Relaxed point defects in Ag2HgSnTe2S2 (C2)

Each is one defect in a periodic cell, named by the atoms that it adds and removes. Nearby atoms may have rearranged, and its site needn't be the most stable one. Unless it was free, the lattice is the bulk crystal's, which may come from another functional.

One Ag vacancy (Ag15Hg8S16Sn8Te16), relaxed in r2SCAN+rVV10:
63
Lattice="8.9021 0 9.0339 12.8702 0 -4.0296 -13.3531 11.9294 -13.5508" pbc="T T T"
S -0.221 10.751 -15.474
Ag -4.61 11.657 -13.355
S -9.097 10.625 -11.271
Ag -6.777 9.483 -11.174
Sn -2.467 9.242 -11.049
S -4.471 10.649 -11.049
S -0.463 10.649 -11.048
Ag 1.843 9.483 -10.924
S 4.163 10.625 -10.826
Te -6.564 7.694 -9.031
Ag -8.902 11.761 -9.034
Hg -0.25 6.228 -8.856
Te -2.581 7.711 -8.757
Te 2.096 7.682 -8.796
Ag 4.087 5.68 -8.68
Ag -0.324 11.657 -8.742
Te 6.087 7.69 -8.54
Sn -6.646 9.287 -6.773
S -0.36 4.698 -6.677
Ag -2.442 9.553 -6.618
S 4.012 10.636 -6.575
S -4.713 10.751 -6.623
Sn 1.984 9.271 -6.532
S -0.044 10.636 -6.488
Sn 6.316 3.261 -6.421
S 8.373 4.597 -6.422
S 4.328 4.698 -6.386
Ag 6.41 9.553 -6.445
Sn 10.614 9.287 -6.291
Ag 10.649 3.352 -6.07
Hg -4.451 6.202 -4.517
Te -2.119 7.69 -4.523
Ag -0.119 5.68 -4.384
Te 1.872 7.682 -4.267
Te 6.549 7.711 -4.306
Te 6.213 1.672 -4.166
Ag 8.542 5.696 -4.19
Hg 4.218 6.228 -4.207
Te 11.099 1.495 -4.05
Te 10.532 7.694 -4.032
Sn 2.102 3.235 -2.09
S 0.081 4.636 -2.121
S 4.128 4.633 -2.104
Ag 6.435 3.445 -2.015
Sn 10.768 3.235 -1.939
S 8.742 4.633 -1.925
S 12.789 4.636 -1.908
Te 1.771 1.495 0.021
Hg 0 6.213 0
Te 6.658 1.672 0.136
Hg 4.246 0.353 0.216
Ag 4.328 5.696 0.16
Hg 12.954 0.15 0.259
Te 15.265 1.734 0.325
Te 10.685 1.765 0.401
Ag 2.221 3.352 2.041
Sn 6.555 3.261 2.392
S 4.497 4.597 2.393
Ag 10.886 3.608 2.502
Te 11.087 1.765 4.603
Hg 8.818 0.15 4.745
Te 6.508 1.734 4.68
Hg 17.526 0.353 4.788
